Relaxed structures from a DFT study of one CH4 molecule in organosilicate glass (SiCOH) with two methyl groups to three Si (modelled as Si27C18O45H54)

They can include metastable forms, forms that only their symmetry keeps from distorting, and reference structures, such as a clean host or a free molecule. Many lattices were held, and may come from another functional. Learned potentials proposed many of the starting structures, and made any amorphous part.

A cell of the film with one added CH4 (19 C, 58 H, 45 O and 27 Si atoms), relaxed in r2SCAN+rVV10:
149
Lattice="12.579 0.0609 0.2249 0.062 11.8359 0.0011 0.2299 -0.0009 12.4264" pbc="T T T"
C 6.802 8.811 0.125
H 7.681 8.167 0.241
O 3.157 10.582 0.17
O 8.011 11.388 0.326
O 12.437 11.632 0.35
C 11.337 2.459 0.405
H 5.918 8.252 0.442
Si 4.298 11.695 0.383
H 10.34 2.011 0.463
Si 2.574 9.093 0.451
O 0.954 9.194 0.533
H 5.78 2.731 0.607
H 3.044 4.162 0.622
H 8.823 5.654 0.787
Si 2.197 1.935 1.148
C 10.769 9.462 1.124
Si 6.981 10.37 1.089
O 3.594 1.11 1.18
O 5.538 11.114 1.234
H 6.927 1.569 1.305
H 5.436 4.823 1.273
H 10.462 6.035 1.346
Si 12.394 10.296 1.252
C 6.467 2.547 1.436
H 11.633 2.749 1.419
H 5.881 6.525 1.403
H 9.954 10.147 1.369
H 7.244 3.315 1.453
C 2.526 3.706 1.472
H 1.599 4.26 1.647
C 9.535 5.514 1.608
H 9.761 4.445 1.68
H 4.239 6.012 1.802
H 10.707 8.589 1.779
C 5.289 5.729 1.863
H 4.278 8.386 2.137
C 3.191 8.479 2.071
O 1.178 1.325 2.252
H 2.743 7.518 2.341
H 5.91 2.565 2.373
H 3.165 3.808 2.354
H 8.98 1.665 2.635
O 7.535 10.115 2.597
O 0.159 10.733 2.556
H 2.879 9.203 2.835
O 8.426 7.685 3.063
Si 0.386 0.332 3.241
Si 8.836 6.12 3.196
O 7.498 5.258 3.573
Si 5.875 5.487 3.582
C 8.788 1.594 3.711
Si 8.136 9.139 3.75
H 10.443 10.031 3.765
H 8.338 0.614 3.892
O 11.576 1.113 3.867
H 2.582 5.302 3.894
H 8.054 2.366 3.962
O 5.177 4.203 4.294
H 0.846 5.339 4.273
O 9.922 5.946 4.408
O 5.537 6.795 4.504
C 9.671 9.806 4.504
O 1.287 0.078 4.565
Si 10.353 1.861 4.623
O 10.701 3.457 4.702
C 1.852 5.367 4.703
O 7.011 8.929 4.926
H 4.823 1.305 5.121
H 9.484 10.708 5.092
H 1.986 6.34 5.19
H 10.073 9.046 5.186
O 1.784 2.55 5.278
H 6.516 1.699 5.46
Si 10.2 4.781 5.498
Si 6.341 7.635 5.633
Si 1.506 1.056 5.834
C 5.486 1.844 5.804
Si 5.117 3.637 5.834
Si 2.102 4.02 5.928
O 10.273 1.326 6.169
O 8.845 4.447 6.329
O 7.511 6.71 6.277
H 7.303 10.989 6.421
O 3.644 3.992 6.458
O 11.363 5.252 6.53
O 2.736 0.556 6.745
O 6.215 4.432 6.735
O 0.19 1.011 6.757
H 5.402 1.386 6.792
H 0.308 7.84 6.811
O 5.328 8.041 6.814
H 11.852 9.324 6.884
Si 7.59 5.246 7.005
H 8.396 0.245 7.208
O 1.09 4.215 7.199
H 8.73 10.334 7.241
C 7.961 11.112 7.288
Si 11.285 1.494 7.424
O 4.09 10.234 7.373
C 12.236 8.582 7.593
Si 12.087 4.468 7.78
O 11.327 3.028 7.93
Si 2.955 11.259 7.89
H 11.385 8.002 7.964
Si 4.879 8.988 8.036
O 1.57 10.472 8.062
O 10.777 0.503 8.594
Si 0.549 9.398 8.716
H 4.149 3.021 8.806
C 7.828 5.462 8.815
Si 6.993 10.968 8.829
O 5.915 0.408 8.932
O 6.155 9.561 8.851
H 8.663 6.139 9.019
H 2.456 5.455 9.086
O 3.936 8.177 9.052
O 3.33 0.084 9.299
H 8.026 4.508 9.315
H 6.929 5.902 9.261
C 11.916 5.352 9.377
H 12.436 6.313 9.394
H 10.862 5.517 9.62
O 1.37 8.377 9.678
C 4.391 2.673 9.816
O 12.06 10.3 9.838
Si 4.653 0.86 9.86
H 8.501 2.074 9.923
Si 11.433 11.777 10.002
C 2.71 5.857 10.072
Si 2.79 7.69 10.101
H 5.27 3.227 10.164
H 12.347 4.726 10.166
O 7.916 10.93 10.163
H 3.693 5.459 10.347
O 12.476 1.024 10.516
H 3.541 2.926 10.459
H 1.983 5.478 10.797
C 8.197 1.827 10.948
H 7.132 2.042 11.052
O 10.247 11.672 11.089
Si 8.582 0.051 11.254
O 4.997 0.348 11.364
H 6.912 9.035 11.486
H 8.742 2.488 11.629
O 3.192 8.154 11.609
Si 12.767 1.256 12.108
O 1.713 1.736 12.107
H 11.493 3.367 12.225
H 10.857 9.131 12.515

A cell of the film with one added CH4 (19 C, 58 H, 45 O and 27 Si atoms), relaxed in r2SCAN+rVV10:
149
Lattice="12.579 0.0609 0.2249 0.062 11.8359 0.0011 0.2299 -0.0009 12.4264" pbc="T T T"
O 1.043 9.903 0.05
H 7.421 8.316 0.331
Si 2.553 9.349 0.276
O 8.276 11.315 0.281
O 12.005 0.269 0.415
H 3.051 4.338 0.35
C 6.575 9.009 0.395
Si 4.387 0.033 0.473
H 9.099 6.045 0.651
O 3.503 10.589 0.695
Si 2.259 2.103 0.996
H 5.791 8.539 0.998
O 3.7 1.363 1.088
H 11.643 3.142 1.123
H 6.05 6.304 1.143
C 10.952 9.545 1.053
Si 12.4 10.663 1.078
C 2.464 3.914 1.169
H 1.49 4.414 1.195
Si 7.104 10.599 1.159
O 5.852 11.642 1.238
H 5.607 4.597 1.318
H 10.735 6.308 1.274
H 2.086 7.156 1.303
H 10.053 10.051 1.405
H 9.946 4.74 1.495
C 9.778 5.821 1.481
C 2.568 8.088 1.619
H 4.43 5.861 1.695
H 11.135 8.668 1.681
C 5.486 5.594 1.756
H 3.583 7.855 1.949
H 2.979 4.128 2.11
O 1.272 1.571 2.16
O 0.308 10.941 2.387
H 9.052 1.972 2.488
H 2.027 8.473 2.491
O 7.693 10.368 2.657
O 8.601 7.912 2.998
Si 0.485 0.534 3.107
Si 9.057 6.358 3.083
H 4.842 9.636 3.225
O 7.756 5.429 3.427
H 3.476 10.761 3.423
Si 6.127 5.57 3.476
C 8.879 1.83 3.562
H 8.463 0.827 3.689
O 11.654 1.273 3.725
Si 8.31 9.336 3.747
H 2.888 5.502 3.843
H 10.617 10.212 3.764
H 8.129 2.563 3.876
C 4.209 10.15 3.949
H 1.137 5.505 4.151
O 5.508 4.304 4.283
O 10.134 6.179 4.302
O 5.754 6.93 4.308
O 1.388 0.267 4.424
Si 10.455 2.073 4.466
O 10.851 3.661 4.519
C 9.848 9.986 4.507
C 2.124 5.536 4.624
H 3.691 9.415 4.568
H 4.829 10.78 4.588
O 7.189 9.071 4.909
H 5.009 1.427 5.09
H 2.226 6.501 5.133
H 9.668 10.885 5.103
O 2.02 2.712 5.161
H 10.249 9.215 5.176
Si 10.401 4.979 5.357
H 6.704 1.749 5.493
Si 6.477 7.751 5.511
Si 1.652 1.229 5.694
C 5.669 1.936 5.799
Si 5.361 3.741 5.815
Si 2.339 4.17 5.837
O 10.377 1.566 6.021
O 9.06 4.644 6.209
O 7.617 6.826 6.201
O 3.875 4.13 6.387
O 11.597 5.412 6.366
H 7.414 11.168 6.42
O 2.845 0.662 6.617
O 0.316 1.238 6.585
H 0.205 8.01 6.604
O 5.385 8.134 6.626
H 5.526 1.484 6.783
O 6.455 4.499 6.756
H 11.762 9.511 6.766
Si 7.802 5.383 6.941
O 1.295 4.352 7.087
H 8.476 0.369 7.318
Si 11.412 1.704 7.262
O 4.138 10.316 7.266
H 8.8 10.457 7.259
C 8.033 11.236 7.321
C 12.17 8.745 7.434
Si 12.289 4.638 7.639
Si 2.989 11.34 7.744
O 11.484 3.224 7.81
H 11.332 8.167 7.834
O 1.578 10.577 7.822
Si 4.925 9.042 7.872
O 10.906 0.682 8.401
Si 0.552 9.534 8.522
C 8.13 5.638 8.732
O 6.188 9.583 8.731
H 4.251 3.045 8.816
O 3.954 8.166 8.806
Si 6.999 11.005 8.812
O 5.89 0.418 8.931
H 8.892 6.41 8.876
O 3.292 0.122 9.192
H 8.475 4.718 9.215
C 12.117 5.557 9.215
H 7.22 5.973 9.241
H 12.622 6.525 9.205
H 2.528 5.547 9.407
O 1.391 8.491 9.447
H 11.063 5.709 9.464
O 12.108 10.453 9.682
Si 11.425 0.1 9.823
Si 4.605 0.848 9.838
C 4.38 2.671 9.839
H 12.565 4.956 10.014
Si 2.834 7.928 9.957
H 8.052 2.221 10.116
O 7.874 10.945 10.178
H 5.233 3.193 10.284
C 2.741 6.127 10.311
O 12.538 1.14 10.396
H 3.476 2.931 10.399
H 3.703 5.784 10.707
O 10.245 11.859 10.837
C 8.01 1.825 11.136
H 1.969 5.902 11.054
Si 8.61 0.081 11.208
O 4.875 0.247 11.321
O 3.297 8.746 11.284
H 6.976 1.894 11.487
H 8.618 2.47 11.778
H 6.413 9.163 11.81
Si 12.768 1.524 11.962
O 1.787 1.701 11.992
H 12.2 3.936 12
H 10.764 2.922 12.185
C 11.818 3.02 12.461
H 10.997 9.206 12.454

A cell of the film (18 C, 54 H, 45 O and 27 Si atoms), relaxed in r2SCAN+rVV10:
144
Lattice="12.579 0.0609 0.2249 0.062 11.8359 0.0011 0.2299 -0.0009 12.4264" pbc="T T T"
C 11.414 2.718 0.242
H 7.469 8.274 0.203
C 6.578 8.902 0.317
O 0.944 9.456 0.267
O 8.142 11.302 0.279
O 12.217 11.827 0.323
Si 2.541 9.19 0.38
H 2.914 4.316 0.463
Si 4.344 11.782 0.465
H 9.044 5.894 0.697
O 3.271 10.604 0.688
H 5.849 8.349 0.917
O 3.67 1.336 1.027
Si 2.204 2.034 1.003
H 6.06 6.132 1.149
C 10.793 9.488 1.091
Si 12.354 10.436 1.135
Si 7.015 10.493 1.136
H 11.624 2.888 1.304
C 2.361 3.837 1.276
H 1.373 4.305 1.347
H 5.587 4.434 1.334
H 10.67 6.23 1.314
O 5.705 11.457 1.267
H 9.948 10.108 1.393
C 9.732 5.709 1.529
H 9.943 4.636 1.559
H 2.441 7.035 1.571
H 4.422 5.721 1.673
H 10.844 8.614 1.746
C 5.472 5.439 1.757
C 2.853 8.029 1.774
H 3.914 7.921 2.013
O 1.249 1.389 2.137
H 2.893 4.021 2.213
O 0.204 10.805 2.437
H 9.024 1.915 2.495
O 7.612 10.242 2.626
H 2.357 8.418 2.671
O 8.51 7.786 3.031
Si 0.446 0.402 3.121
Si 8.996 6.24 3.126
O 7.707 5.295 3.472
Si 6.076 5.426 3.491
H 8.466 0.701 3.645
C 8.855 1.72 3.561
O 11.642 1.2 3.741
Si 8.199 9.223 3.746
H 10.511 10.075 3.796
H 8.085 2.419 3.905
H 2.845 5.428 3.904
H 1.086 5.373 4.164
O 5.446 4.164 4.295
O 10.077 6.078 4.345
O 5.677 6.787 4.313
O 1.357 0.142 4.433
Si 10.421 1.968 4.482
C 9.724 9.879 4.529
O 10.793 3.56 4.562
C 2.059 5.424 4.664
O 7.041 8.974 4.88
H 9.544 10.796 5.095
H 5.02 1.293 5.156
O 1.954 2.593 5.181
H 2.118 6.382 5.193
H 10.101 9.123 5.228
Si 10.347 4.879 5.401
Si 6.388 7.632 5.506
H 6.7 1.665 5.576
Si 1.598 1.105 5.709
Si 5.311 3.631 5.84
C 5.657 1.834 5.863
Si 2.281 4.048 5.863
O 10.33 1.436 6.028
O 7.567 6.744 6.18
O 9.006 4.554 6.257
O 3.818 4.003 6.405
O 11.548 5.305 6.409
H 7.378 11.054 6.409
O 2.791 0.546 6.636
O 0.26 1.097 6.598
O 5.304 7.981 6.642
O 6.391 4.431 6.763
H 5.512 1.397 6.854
H 12.657 7.931 6.944
H 11.63 9.368 6.894
Si 7.739 5.313 6.953
O 1.244 4.225 7.119
O 4.091 10.19 7.239
H 8.417 0.281 7.306
Si 11.358 1.574 7.275
H 8.774 10.375 7.26
C 7.992 11.139 7.311
C 12.071 8.618 7.561
Si 12.238 4.511 7.672
Si 2.939 11.203 7.74
O 11.431 3.096 7.814
O 1.531 10.433 7.813
Si 4.873 8.925 7.875
H 11.252 8.05 8.013
O 10.844 0.564 8.423
Si 0.508 9.437 8.587
C 8.039 5.603 8.743
O 6.157 9.465 8.702
H 4.149 2.891 8.808
Si 6.957 10.892 8.797
O 5.834 0.291 8.924
H 8.844 6.331 8.884
O 3.91 8.097 8.861
H 7.139 6.009 9.218
O 3.305 11.796 9.2
H 8.315 4.679 9.261
C 12.066 5.4 9.266
H 12.578 6.365 9.28
H 2.486 5.468 9.428
H 11.011 5.557 9.511
O 1.359 8.419 9.527
O 12.107 10.402 9.749
Si 4.549 0.708 9.836
C 4.306 2.528 9.831
Si 11.432 11.863 9.863
H 7.968 2.082 9.987
Si 2.802 7.839 10.021
H 12.503 4.778 10.054
H 5.167 3.06 10.247
O 7.833 10.838 10.166
C 2.706 6.031 10.34
O 12.441 1.121 10.417
H 3.415 2.788 10.411
H 3.67 5.678 10.724
O 10.188 11.762 10.877
C 7.956 1.751 11.032
H 1.937 5.795 11.084
Si 8.6 11.842 11.191
O 4.834 0.104 11.316
H 6.934 1.855 11.409
O 3.277 8.621 11.369
H 8.592 2.431 11.609
H 6.38 9.066 11.748
Si 12.725 1.382 12.002
O 1.719 1.71 11.985
H 11.778 3.665 12.136
H 10.837 9.144 12.494
H 10.593 2.427 12.579

A cell of the film with one added CH4 (19 C, 58 H, 45 O and 27 Si atoms), relaxed in r2SCAN+rVV10:
149
Lattice="12.1381 -0.1756 0.0355 -0.1779 12.2876 0.3125 0.0369 0.3095 12.2571" pbc="T T T"
H 10.808 5.111 0.324
C 4.424 10.587 0.539
H 9.271 3.144 0.616
H 3.964 9.592 0.59
O 1.917 11.818 0.684
C 9.829 2.225 0.807
H 9.109 1.415 0.97
Si 10.657 9.302 1.001
H 5.43 10.525 0.961
O 4.127 1.033 1.054
O 7.119 4.534 1.092
O 4.654 6.825 1.232
Si 5.527 1.792 1.269
H 12.006 4.291 1.324
C 11.342 5.158 1.277
O 11.714 10.519 1.278
Si 0.143 6.894 1.431
H 8.285 8.864 1.382
H 8.613 10.605 1.365
Si 3.353 11.8 1.413
H 10.382 2.364 1.742
O 11.241 7.948 1.667
C 8.997 9.635 1.697
O 6.654 0.722 1.759
H 10.601 5.069 2.079
O 5.441 2.98 2.377
Si 6.546 4.181 2.598
O 1.084 6.752 2.747
Si 4.962 6.797 2.811
H 9.007 9.644 2.79
O 3.163 11.462 2.991
O 5.775 5.466 3.213
O 5.867 8.087 3.198
O 6.427 10.659 3.207
O 8.647 0.011 3.306
H 8.479 2.845 3.322
O 2.189 9.063 3.356
Si 6.869 12.207 3.419
O 3.577 6.82 3.64
H 11.523 12.082 3.569
C 7.903 3.686 3.722
Si 2.107 7.487 3.744
H 1.552 1.175 3.935
H 8.589 4.524 3.89
H 0.182 2.289 4.045
H 11.037 10.445 3.994
Si 5.888 9.42 4.103
Si 2.956 10.294 4.079
H 1.836 2.899 4.195
H 10.844 6.045 4.345
O 6.295 0.535 4.399
C 1.175 2.064 4.449
C 11.101 11.471 4.37
O 4.393 9.758 4.617
H 7.506 3.379 4.694
H 10.758 7.764 4.752
Si 9.456 12.064 4.908
C 10.87 6.759 5.173
H 11.806 11.461 5.207
O 1.585 7.347 5.257
O 9.69 1.2 5.382
O 6.841 9.23 5.389
O 2.14 10.827 5.359
H 7.461 6.367 5.836
H 10.006 6.566 5.819
O 4.212 0.104 5.942
O 8.789 10.937 5.875
Si 5.803 0.369 5.951
H 10.135 4.177 6.058
Si 0.299 6.805 6.096
Si 1.124 1.842 6.288
H 6.35 5.086 6.384
H 5.606 2.742 6.466
O 0.605 5.256 6.494
Si 7.489 10.219 6.527
C 6.777 6.06 6.628
H 3.713 5.548 6.687
H 5.977 6.797 6.711
Si 2.681 11.608 6.699
O 1.746 0.425 6.778
Si 10.157 1.855 6.801
O 11.762 1.708 6.94
C 6.133 1.894 6.916
C 9.695 3.63 6.896
H 8.615 3.801 6.888
O 6.387 11.362 6.911
H 7.198 2.123 6.979
O 1.985 3.04 6.983
O 0.203 7.72 7.43
Si 1.655 4.535 7.521
H 7.315 5.995 7.577
H 8.65 8.419 7.637
C 3.224 5.488 7.665
H 10.106 4.057 7.818
H 3.707 9.69 7.821
H 5.754 1.773 7.938
O 9.428 1.012 7.985
H 3.04 6.51 8.014
C 7.96 9.201 7.97
C 2.974 10.457 8.094
H 3.922 5.012 8.364
H 7.08 8.715 8.4
H 2.047 9.96 8.389
H 8.459 9.785 8.747
O 0.859 4.421 8.937
H 9.742 6.89 8.993
Si -0.08 7.894 9.01
H 3.352 11.001 8.967
O 11.788 9.309 9.281
Si 9.46 0.385 9.476
H 7.184 4.183 9.585
H 10.857 5.642 9.584
C 10.624 6.711 9.618
H 7.001 11.773 9.624
O 10.129 11.279 9.74
O 1.283 7.479 9.796
H 2.092 1.744 9.992
H 3.36 2.978 10.113
H 6.353 7.678 10.139
H 7.209 0.998 10.239
H 8.116 5.441 10.408
Si 11.241 10.32 10.402
C 7.566 12.347 10.367
O 10.208 1.425 10.468
C 2.416 2.631 10.55
Si 1.151 3.96 10.469
C 7.701 4.434 10.519
H 8.533 3.734 10.634
H 10.356 6.979 10.646
O 0.308 11.397 10.996
O 11.861 3.345 11.148
Si 1.882 6.877 11.166
O 3.459 7.216 11.185
C 6.215 7.912 11.199
O 1.662 5.281 11.277
H 5.998 8.981 11.288
H 7.57 11.781 11.306
H 2.621 2.336 11.582
O 5.212 5.289 11.631
O 10.585 9.46 11.626
Si 11.019 2.077 11.71
H 7.166 7.717 11.709
H 4.541 11.168 11.737
Si 6.513 4.344 11.916
Si 4.871 6.867 11.896
O 6.027 2.791 12.126
O 12.084 1.001 12.3
O 1.132 7.575 12.419
Si 0.425 12.001 12.508

A cell of the film with one added CH4 (19 C, 58 H, 45 O and 27 Si atoms), relaxed in r2SCAN+rVV10:
149
Lattice="12.1381 -0.1756 0.0355 -0.1779 12.2876 0.3125 0.0369 0.3095 12.2571" pbc="T T T"
O 12.018 0.636 0.196
O 1.206 7.194 0.24
H 10.868 5.127 0.35
Si 0.363 11.637 0.39
H 3.937 9.511 0.538
C 4.398 10.504 0.482
H 9.309 3.175 0.626
C 9.826 2.24 0.846
O 1.904 11.766 0.777
H 5.417 10.431 0.875
H 9.074 1.457 0.998
O 4.17 0.926 1.099
O 7.179 4.413 1.081
Si 10.754 9.152 1.19
Si 5.584 1.67 1.27
H 12.046 4.207 1.284
C 11.418 5.1 1.295
O 4.663 6.644 1.282
O 11.712 10.456 1.425
Si 3.375 11.702 1.431
Si 0.283 6.784 1.519
H 8.591 10.26 1.482
O 6.71 0.579 1.71
H 8.45 8.506 1.662
H 10.356 2.374 1.794
O 11.45 7.866 1.88
C 9.081 9.372 1.892
H 10.688 4.995 2.105
O 5.542 2.845 2.394
Si 6.648 4.045 2.598
O 1.246 6.532 2.804
Si 5.052 6.642 2.845
H 9.104 9.477 2.981
O 3.253 11.299 2.996
O 5.893 5.327 3.235
O 5.962 7.944 3.172
O 6.496 10.51 3.162
H 11.792 -0.035 3.345
H 8.539 2.66 3.366
O 2.291 8.883 3.368
Si 6.892 12.067 3.383
H 0.008 2.419 3.477
H 1.456 3.431 3.593
O 8.484 12.197 3.631
C 8.026 3.563 3.704
O 3.709 6.663 3.741
H 8.762 4.373 3.77
Si 2.233 7.318 3.802
H 11.217 10.557 3.908
C 0.573 3.082 4.14
Si 5.978 9.276 4.079
Si 3.048 10.128 4.08
O 6.236 0.374 4.324
H 12.09 3.781 4.396
H 10.938 6.17 4.431
C 11.187 11.545 4.373
O 4.489 9.606 4.607
H 7.651 3.372 4.714
H 10.846 7.879 4.87
Si 9.492 11.978 4.904
H 11.843 11.51 5.247
O 1.984 0.932 5.333
C 10.959 6.867 5.274
O 1.7 7.219 5.315
O 9.611 1.081 5.442
O 6.941 9.095 5.36
O 2.221 10.662 5.351
Si 1.075 2.219 5.69
O 8.926 10.755 5.818
Si 5.851 0.233 5.909
H 10.088 6.66 5.907
H 10.108 4.059 6.202
Si 0.38 6.896 6.206
H 5.682 2.636 6.299
Si 2.509 11.931 6.344
O 4.11 12.171 6.379
Si 7.601 10.091 6.485
O 11.926 1.558 6.603
O 1.979 3.187 6.639
Si 10.316 1.683 6.785
C 6.201 1.805 6.79
H 7.273 2.018 6.803
O 0.549 5.387 6.784
O 6.545 11.285 6.839
H 3.726 5.641 6.861
C 9.829 3.436 7.057
H 8.755 3.554 7.228
H 4.899 8.062 7.393
H 3.25 8.717 7.356
O 0.373 7.939 7.45
Si 1.683 4.495 7.55
H 8.763 8.335 7.67
H 5.846 1.75 7.824
C 3.263 5.394 7.822
H 4.621 9.782 7.761
H 10.359 3.826 7.934
C 4.216 8.774 7.862
O 9.848 0.748 8.022
C 8.038 9.102 7.96
H 0.756 11.4 7.955
C 1.825 11.627 8.016
H 2.115 0.231 8.331
H 3.967 4.774 8.389
H 3.116 6.328 8.371
H 7.151 8.604 8.359
H 2.315 10.789 8.519
H 8.489 9.709 8.749
O 0.98 4.039 8.942
H 9.917 6.734 8.863
H 4.086 8.524 8.918
Si 0.01 7.954 9.028
H 11.123 5.564 9.425
O 11.714 9.309 9.391
Si 9.522 0.321 9.546
C 10.794 6.605 9.506
H 7.018 11.913 9.462
H 7.216 4.129 9.571
H 7.27 1.268 9.817
C 7.713 0.268 9.871
O 1.36 7.584 9.861
O 9.956 11.119 10.104
H 6.448 7.643 10.25
H 2.294 1.644 10.418
H 8.194 5.317 10.441
O 10.245 1.369 10.546
H 3.491 2.954 10.459
Si 1.219 3.847 10.535
C 7.744 4.322 10.513
H 10.474 6.787 10.539
H 8.551 3.588 10.599
Si 11.191 10.213 10.606
C 2.533 2.614 10.867
O 0.242 11.348 11.137
O 11.924 3.259 11.218
O 1.631 5.282 11.179
Si 1.935 6.862 11.184
O 3.527 7.125 11.206
H 7.342 12.17 11.191
C 6.281 7.827 11.316
H 6.054 8.889 11.443
O 5.264 5.184 11.629
H 4.483 11.098 11.682
Si 11.038 2.029 11.795
H 7.218 7.616 11.843
O 10.695 9.247 11.821
H 2.673 2.459 11.939
Si 6.558 4.229 11.912
Si 4.923 6.754 11.939
O 6.054 2.682 12.123

A cell of the film with one added CH4 (19 C, 58 H, 45 O and 27 Si atoms), relaxed in r2SCAN+rVV10:
149
Lattice="12.1381 -0.1756 0.0355 -0.1779 12.2876 0.3125 0.0369 0.3095 12.2571" pbc="T T T"
H 10.731 5.263 0.258
C 4.484 10.542 0.522
O 2.02 11.861 0.544
H 3.994 9.562 0.571
H 9.316 3.11 0.737
C 9.938 2.23 0.916
O 4.257 1.006 1.002
H 3.109 3.917 0.98
Si 10.72 9.401 0.96
H 5.474 10.458 0.978
O 7.157 4.568 1.129
H 9.279 1.391 1.165
H 11.899 4.373 1.232
C 11.265 5.261 1.212
O 4.641 6.799 1.234
O 11.817 10.587 1.218
Si 5.66 1.747 1.259
H 8.325 9.068 1.266
H 8.728 10.792 1.301
Si 3.421 11.8 1.341
Si 0.12 6.957 1.417
H 1.746 2.916 1.54
C 9.06 9.798 1.621
O 6.764 0.653 1.747
O 11.256 8.043 1.654
H 10.557 2.434 1.795
C 2.48 3.671 1.838
H 10.519 5.174 2.01
H 1.968 4.569 2.184
O 5.578 2.905 2.398
H 3.101 3.275 2.64
Si 6.583 4.183 2.626
H 9.038 9.78 2.712
O 1.018 6.777 2.759
Si 4.926 6.764 2.816
O 3.144 11.475 2.91
O 5.715 5.418 3.221
O 5.836 8.047 3.222
O 6.472 10.604 3.227
O 2.172 9.076 3.301
O 8.669 -0.04 3.416
H 8.572 2.961 3.393
Si 6.906 12.155 3.438
O 3.527 6.81 3.62
H 11.467 11.736 3.617
Si 2.074 7.511 3.725
C 7.947 3.774 3.776
H 8.584 4.647 3.955
Si 2.93 10.321 4.01
H 0.134 1.525 4.099
H 1.88 1.793 4.08
Si 5.859 9.391 4.113
H 10.885 10.188 4.213
H 10.857 6.015 4.348
O 6.264 0.506 4.365
H 0.785 3.152 4.36
C 11.04 11.237 4.49
C 0.943 2.087 4.566
O 4.36 9.786 4.566
H 7.542 3.45 4.74
H 10.731 7.732 4.749
Si 9.445 11.96 5.031
C 10.866 6.732 5.174
O 1.566 7.411 5.247
O 2.109 10.874 5.279
H 11.784 11.247 5.291
O 6.754 9.191 5.441
O 9.758 1.094 5.497
H 10.009 6.52 5.821
O 4.147 0.178 5.887
Si 5.746 0.389 5.912
H 10.169 4.1 5.979
O 8.706 10.881 6.001
Si 0.306 6.807 6.083
Si 1.049 1.82 6.386
H 5.652 2.784 6.394
O 0.661 5.255 6.43
Si 7.363 10.192 6.591
Si 2.651 11.619 6.638
H 3.768 5.501 6.7
O 1.695 0.387 6.789
H 8.638 3.816 6.83
Si 10.144 1.837 6.897
C 6.121 1.912 6.865
C 9.714 3.623 6.852
O 6.271 11.365 6.905
H 7.194 2.084 6.959
O 1.968 3.011 7.019
O 11.736 1.682 7.154
O 0.209 7.689 7.437
Si 1.666 4.533 7.5
H 3.74 9.668 7.627
H 10.134 4.102 7.745
C 3.249 5.459 7.665
H 8.26 8.286 7.786
H 5.708 1.82 7.876
H 3.068 6.487 7.997
C 3.013 10.412 7.971
O 9.335 1.101 8.099
C 7.713 9.188 8.078
H 2.103 9.89 8.278
H 3.918 4.983 8.392
H 6.772 8.879 8.541
H 8.31 9.725 8.821
O 0.825 4.485 8.895
H 3.424 10.914 8.853
H 9.75 6.97 9.016
Si -0.066 7.932 9.008
O 11.814 9.358 9.225
Si 9.407 0.37 9.541
H 7.307 4.254 9.622
H 10.835 5.712 9.635
C 10.626 6.786 9.647
H 6.96 11.737 9.637
O 10.122 11.3 9.692
O 1.297 7.546 9.809
H 2.062 1.799 9.934
H 3.3 3.059 10.049
H 6.429 7.59 10.185
Si 11.271 10.376 10.344
H 7.161 0.886 10.366
Si 1.081 3.997 10.425
C 7.525 12.257 10.419
C 2.37 2.688 10.496
H 8.177 5.531 10.485
O 10.134 1.348 10.608
C 7.794 4.51 10.57
H 8.648 3.837 10.694
H 10.363 7.084 10.667
O 0.329 11.481 10.914
O 11.78 3.356 11.063
Si 1.866 6.894 11.169
O 3.461 7.14 11.18
C 6.214 7.875 11.218
H 5.958 8.938 11.234
O 1.55 5.315 11.259
H 7.543 11.619 11.31
H 2.595 2.389 11.522
O 10.654 9.519 11.589
Si 11.029 2.083 11.74
O 5.246 5.246 11.657
H 4.644 11.107 11.721
H 7.138 7.743 11.795
Si 6.589 4.357 11.946
Si 4.872 6.822 11.904
O 6.174 2.781 12.139
O 0.051 1.249 12.229
O 1.161 7.615 12.437
Si 0.509 12.064 12.428
